Relaxed structures: Fm-3m LiCl(100) on P-3m1 Pd3P2S8(0001)

10 cells of LiCl(100) on 3 of Pd3P2S8(0001), with [01-1] along [11-20]; the film is strained by −0.8% and −4.5% in the plane and +2.0% along its normal. The learned potential PET-MAD placed the film on the substrate, for up to three pairs of terminations. DFT then relaxed up to 6 Å on each side of the interface, with the rest of the substrate held and the rest of the film rigid, and the same atoms of each slab alone.

The interface (80 Cl, 80 Li, 18 P, 27 Pd and 72 S atoms), relaxed in r2SCAN+rVV10:
277
Lattice="6.8632 0 0 -3.4316 17.8311 0 0 0 57.6" pbc="T T F"
S 3.428 1.979 6.523
S -0.003 7.923 6.523
S 3.428 13.866 6.523
P 3.432 1.985 8.42
P 0 7.929 8.42
P 3.432 13.873 8.42
S 1.843 1.07 9.488
S 5.018 1.069 9.491
S 3.434 3.817 9.488
S 1.586 7.013 9.491
S 5.274 7.013 9.488
S 0.002 9.76 9.488
S -1.845 12.956 9.491
S 1.843 12.957 9.488
S 3.434 15.704 9.488
Pd 3.429 0 10.844
Pd 1.711 2.977 10.842
Pd 5.149 2.975 10.846
Pd -0.003 5.944 10.844
Pd 1.717 8.919 10.846
Pd 5.143 8.921 10.842
Pd 3.429 11.888 10.844
Pd -1.714 14.863 10.846
Pd 1.711 14.865 10.842
S 0.001 2.13 12.195
S 1.585 4.881 12.195
S 5.276 4.881 12.2
S 3.433 8.074 12.195
S -1.847 10.825 12.195
S 1.844 10.824 12.2
S 0.001 14.017 12.195
S -1.588 16.768 12.2
S 1.585 16.769 12.195
P 0 3.963 13.258
P 3.432 9.906 13.258
P 0 15.85 13.258
S 3.432 1.981 13.782
S 0 7.925 13.782
S 3.432 13.869 13.782
S 0 3.963 15.164
S 3.432 9.906 15.164
S 0 15.85 15.164
P 3.432 1.981 15.688
P 0 7.925 15.688
P 3.432 13.869 15.688
S 1.846 1.065 16.742
S 5.018 1.065 16.742
S 3.432 3.813 16.742
S 1.586 7.009 16.742
S 5.277 7.009 16.742
S 0 9.756 16.742
S -1.846 12.953 16.742
S 1.846 12.953 16.742
S 3.432 15.7 16.742
Pd 3.432 0 18.103
Pd 1.716 2.972 18.103
Pd 5.147 2.972 18.103
Pd 0 5.944 18.103
Pd -1.716 8.916 18.103
Pd 1.716 8.916 18.103
Pd 3.432 11.887 18.103
Pd -1.716 14.859 18.103
Pd 1.716 14.859 18.103
S 0 2.131 19.465
S 1.586 4.878 19.465
S 5.277 4.878 19.465
S 3.432 8.075 19.465
S -1.845 10.822 19.465
S 1.846 10.822 19.465
S 0 14.018 19.465
S -1.586 16.766 19.465
S 1.586 16.766 19.465
P 0 3.963 20.519
P 3.432 9.906 20.519
P 0 15.85 20.519
S 3.432 1.981 21.043
S 0 7.925 21.043
S 3.432 13.869 21.043
S 0 3.963 22.425
S 3.432 9.906 22.425
S 0 15.85 22.425
P 3.432 1.981 22.948
P 0 7.925 22.948
P 3.432 13.869 22.948
S 1.843 1.062 24.006
S 5.019 1.062 24.007
S 3.432 3.815 24.005
S 1.589 7.008 24.006
S 5.274 7.008 24.007
S 0 9.758 24.009
S -1.844 12.951 24.008
S 1.843 12.951 24.008
S 3.431 15.703 24.007
Pd 1.714 2.972 25.362
Pd 5.151 2.972 25.363
Pd 0 5.94 25.362
Pd 1.719 8.916 25.367
Pd 5.144 8.916 25.367
Pd 3.431 11.883 25.366
Pd -1.714 14.861 25.365
Pd 1.713 14.861 25.365
Pd 0 17.827 25.366
S 0.001 2.13 26.722
S 1.585 4.875 26.723
S 5.279 4.876 26.723
S 3.431 8.076 26.73
S -1.848 10.819 26.729
S 1.846 10.819 26.728
S -0.001 14.022 26.726
S -1.586 16.765 26.728
S 1.583 16.764 26.73
P 0 3.959 27.795
P 3.43 9.907 27.804
P -0.002 15.851 27.803
S -0.003 3.961 29.691
S 3.424 9.931 29.7
S -0.008 15.833 29.699
Cl 3.305 0.501 32.874
Cl 6.736 0.514 32.865
Cl 3.303 4.073 32.859
Cl -0.127 7.633 32.865
Cl 3.305 7.644 32.879
Cl -0.127 11.206 32.861
Cl 3.304 11.21 32.928
Cl -0.128 14.766 32.942
Cl 3.304 14.772 32.861
Cl -0.129 4.075 32.982
Li 1.594 2.285 33.06
Li 5.015 2.285 33.06
Li 1.593 5.862 33.061
Li 5.015 5.862 33.062
Li 1.582 9.42 33.053
Li 5.029 9.419 33.053
Li -1.843 12.988 33.065
Li 1.589 12.988 33.064
Li -1.849 16.559 33.054
Li 1.597 16.559 33.054
Li 3.305 0.503 35.466
Li 6.736 0.51 35.464
Cl 1.593 2.285 35.532
Cl 5.015 2.285 35.532
Li -0.127 4.073 35.497
Li 3.304 4.073 35.46
Cl 1.593 5.861 35.533
Cl 5.016 5.861 35.533
Li -0.127 7.637 35.464
Li 3.305 7.644 35.466
Cl 1.585 9.421 35.526
Cl 5.024 9.421 35.526
Li -0.127 11.207 35.461
Li 3.305 11.204 35.478
Cl -1.843 12.988 35.534
Cl 1.59 12.988 35.534
Li -0.127 14.773 35.483
Li 3.305 14.771 35.461
Cl -1.847 16.558 35.526
Cl 1.593 16.558 35.527
Cl 3.305 0.507 38.111
Cl 6.736 0.507 38.111
Li 1.589 2.29 38.111
Li 5.02 2.29 38.111
Cl -0.127 4.073 38.111
Cl 3.305 4.073 38.111
Li 1.589 5.856 38.111
Li 5.02 5.856 38.111
Cl -0.127 7.64 38.111
Cl 3.305 7.64 38.111
Li 1.589 9.423 38.111
Li 5.02 9.423 38.111
Cl -0.127 11.206 38.111
Cl 3.305 11.206 38.111
Li -1.843 12.989 38.111
Li 1.589 12.989 38.111
Cl -0.127 14.772 38.111
Cl 3.305 14.772 38.111
Li -1.843 16.555 38.111
Li 1.589 16.555 38.111
Li 3.305 0.507 40.703
Li 6.736 0.507 40.703
Cl 1.589 2.29 40.703
Cl 5.02 2.29 40.703
Li -0.127 4.073 40.703
Li 3.305 4.073 40.703
Cl 1.589 5.856 40.703
Cl 5.02 5.856 40.703
Li -0.127 7.64 40.703
Li 3.305 7.64 40.703
Cl 1.589 9.423 40.703
Cl 5.02 9.423 40.703
Li -0.127 11.206 40.703
Li 3.305 11.206 40.703
Cl -1.843 12.989 40.703
Cl 1.589 12.989 40.703
Li -0.127 14.772 40.703
Li 3.305 14.772 40.703
Cl -1.843 16.555 40.703
Cl 1.589 16.555 40.703
Cl 3.305 0.507 43.295
Cl 6.736 0.507 43.295
Li 1.589 2.29 43.295
Li 5.02 2.29 43.295
Cl -0.127 4.073 43.295
Cl 3.305 4.073 43.295
Li 1.589 5.856 43.295
Li 5.02 5.856 43.295
Cl -0.127 7.64 43.295
Cl 3.305 7.64 43.295
Li 1.589 9.423 43.295
Li 5.02 9.423 43.295
Cl -0.127 11.206 43.295
Cl 3.305 11.206 43.295
Li -1.843 12.989 43.295
Li 1.589 12.989 43.295
Cl -0.127 14.772 43.295
Cl 3.305 14.772 43.295
Li -1.843 16.555 43.295
Li 1.589 16.555 43.295
Li 3.305 0.507 45.887
Li 6.736 0.507 45.887
Cl 1.589 2.29 45.887
Cl 5.02 2.29 45.887
Li -0.127 4.073 45.887
Li 3.305 4.073 45.887
Cl 1.589 5.856 45.887
Cl 5.02 5.856 45.887
Li -0.127 7.64 45.887
Li 3.305 7.64 45.887
Cl 1.589 9.423 45.887
Cl 5.02 9.423 45.887
Li -0.127 11.206 45.887
Li 3.305 11.206 45.887
Cl -1.843 12.989 45.887
Cl 1.589 12.989 45.887
Li -0.127 14.772 45.887
Li 3.305 14.772 45.887
Cl -1.843 16.555 45.887
Cl 1.589 16.555 45.887
Cl 3.305 0.504 48.449
Cl 6.737 0.504 48.449
Cl -0.126 4.071 48.449
Cl 3.305 4.071 48.449
Cl -0.126 7.637 48.449
Cl 3.305 7.637 48.449
Cl -0.126 11.203 48.449
Cl 3.305 11.203 48.449
Cl -0.126 14.769 48.449
Cl 3.305 14.769 48.449
Li 1.594 2.294 48.517
Li 5.026 2.294 48.517
Li 1.594 5.86 48.517
Li 5.026 5.86 48.517
Li 1.594 9.426 48.517
Li 5.026 9.426 48.517
Li -1.837 12.992 48.517
Li 1.594 12.992 48.517
Li -1.837 16.558 48.517
Li 1.594 16.558 48.517
Li 3.307 0.508 50.904
Li 6.738 0.508 50.904
Li -0.125 4.074 50.904
Li 3.307 4.074 50.904
Li -0.125 7.641 50.904
Li 3.307 7.641 50.904
Li -0.125 11.207 50.904
Li 3.307 11.207 50.904
Li -0.125 14.773 50.904
Li 3.307 14.773 50.904
Cl 1.591 2.287 51.09
Cl 5.023 2.287 51.09
Cl 1.591 5.853 51.09
Cl 5.023 5.853 51.09
Cl 1.591 9.419 51.09
Cl 5.023 9.419 51.09
Cl -1.84 12.986 51.09
Cl 1.591 12.986 51.09
Cl -1.84 16.552 51.09
Cl 1.591 16.552 51.09

The strained slab of Fm-3m LiCl(100) alone (80 Cl and 80 Li atoms), relaxed in r2SCAN+rVV10:
160
Lattice="6.8632 0 0 -3.4316 17.8311 0 0 0 32" pbc="T T F"
Cl 3.305 0.505 6.909
Cl 6.734 0.504 6.907
Cl -0.127 4.071 6.907
Cl 3.304 4.07 6.907
Cl -0.124 7.636 6.909
Cl 3.306 7.638 6.909
Cl -0.129 11.203 6.908
Cl 3.307 11.204 6.908
Cl -0.125 14.769 6.907
Cl 3.307 14.769 6.907
Li 1.585 2.292 7.108
Li 5.022 2.291 7.104
Li 1.589 5.853 7.104
Li 5.022 5.856 7.108
Li 1.586 9.425 7.108
Li 5.018 9.42 7.104
Li -1.845 12.989 7.107
Li 1.586 12.989 7.104
Li -1.847 16.558 7.107
Li 1.584 16.552 7.106
Li 3.302 0.508 9.463
Li 6.734 0.509 9.47
Li -0.127 4.074 9.479
Li 3.304 4.076 9.466
Li -0.127 7.641 9.467
Li 3.305 7.642 9.464
Cl 5.02 9.423 9.55
Li -0.127 11.206 9.467
Li 3.304 11.207 9.467
Li -0.127 14.774 9.472
Li 3.306 14.773 9.464
Cl 1.589 2.289 9.553
Cl 5.019 2.291 9.551
Cl 1.589 5.855 9.552
Cl 5.023 5.858 9.552
Cl 1.588 9.421 9.553
Cl -1.843 12.989 9.552
Cl 1.589 12.988 9.552
Cl -1.842 16.555 9.553
Cl 1.59 16.554 9.553
Cl 3.304 0.508 12.114
Cl 6.735 0.508 12.114
Li 1.588 2.291 12.114
Li 5.02 2.291 12.114
Cl -0.128 4.074 12.114
Cl 3.304 4.074 12.114
Li 1.588 5.858 12.114
Li 5.02 5.858 12.114
Cl -0.128 7.641 12.114
Cl 3.304 7.641 12.114
Li 1.588 9.424 12.114
Li 5.02 9.424 12.114
Cl -0.128 11.207 12.114
Cl 3.304 11.207 12.114
Li -1.844 12.99 12.114
Li 1.588 12.99 12.114
Cl -0.128 14.773 12.114
Cl 3.304 14.773 12.114
Li -1.844 16.556 12.114
Li 1.588 16.556 12.114
Li 3.304 0.508 14.706
Li 6.735 0.508 14.706
Cl 1.588 2.291 14.706
Cl 5.02 2.291 14.706
Li -0.128 4.074 14.706
Li 3.304 4.074 14.706
Cl 1.588 5.858 14.706
Cl 5.02 5.858 14.706
Li -0.128 7.641 14.706
Li 3.304 7.641 14.706
Cl 1.588 9.424 14.706
Cl 5.02 9.424 14.706
Li -0.128 11.207 14.706
Li 3.304 11.207 14.706
Cl -1.844 12.99 14.706
Cl 1.588 12.99 14.706
Li -0.128 14.773 14.706
Li 3.304 14.773 14.706
Cl -1.844 16.556 14.706
Cl 1.588 16.556 14.706
Cl 3.304 0.508 17.298
Cl 6.735 0.508 17.298
Li 1.588 2.291 17.298
Li 5.02 2.291 17.298
Cl -0.128 4.074 17.298
Cl 3.304 4.074 17.298
Li 1.588 5.858 17.298
Li 5.02 5.858 17.298
Cl -0.128 7.641 17.298
Cl 3.304 7.641 17.298
Li 1.588 9.424 17.298
Li 5.02 9.424 17.298
Cl -0.128 11.207 17.298
Cl 3.304 11.207 17.298
Li -1.844 12.99 17.298
Li 1.588 12.99 17.298
Cl -0.128 14.773 17.298
Cl 3.304 14.773 17.298
Li -1.844 16.556 17.298
Li 1.588 16.556 17.298
Li 3.304 0.508 19.891
Li 6.735 0.508 19.891
Cl 1.588 2.291 19.891
Cl 5.02 2.291 19.891
Li -0.128 4.074 19.891
Li 3.304 4.074 19.891
Cl 1.588 5.858 19.891
Cl 5.02 5.858 19.891
Li -0.128 7.641 19.891
Li 3.304 7.641 19.891
Cl 1.588 9.424 19.891
Cl 5.02 9.424 19.891
Li -0.128 11.207 19.891
Li 3.304 11.207 19.891
Cl -1.844 12.99 19.891
Cl 1.588 12.99 19.891
Li -0.128 14.773 19.891
Li 3.304 14.773 19.891
Cl -1.844 16.556 19.891
Cl 1.588 16.556 19.891
Cl 3.304 0.506 22.453
Cl 6.736 0.506 22.453
Li 1.593 2.295 22.52
Li 5.025 2.295 22.52
Cl -0.127 4.072 22.453
Cl 3.304 4.072 22.453
Li 1.593 5.861 22.52
Li 5.025 5.861 22.52
Cl -0.127 7.638 22.453
Cl 3.304 7.638 22.453
Li 1.593 9.427 22.52
Li 5.025 9.427 22.52
Cl -0.127 11.204 22.453
Cl 3.304 11.204 22.453
Li -1.838 12.993 22.52
Li 1.593 12.993 22.52
Cl -0.127 14.771 22.453
Cl 3.304 14.771 22.453
Li -1.838 16.559 22.52
Li 1.593 16.559 22.52
Li 3.306 0.509 24.907
Li 6.737 0.509 24.907
Li -0.126 4.076 24.907
Li 3.306 4.076 24.907
Li -0.126 7.642 24.907
Li 3.306 7.642 24.907
Li -0.126 11.208 24.907
Li 3.306 11.208 24.907
Li -0.126 14.774 24.907
Li 3.306 14.774 24.907
Cl 1.59 2.288 25.093
Cl 5.022 2.288 25.093
Cl 1.59 5.854 25.093
Cl 5.022 5.854 25.093
Cl 1.59 9.421 25.093
Cl 5.022 9.421 25.093
Cl -1.841 12.987 25.093
Cl 1.59 12.987 25.093
Cl -1.841 16.553 25.093
Cl 1.59 16.553 25.093
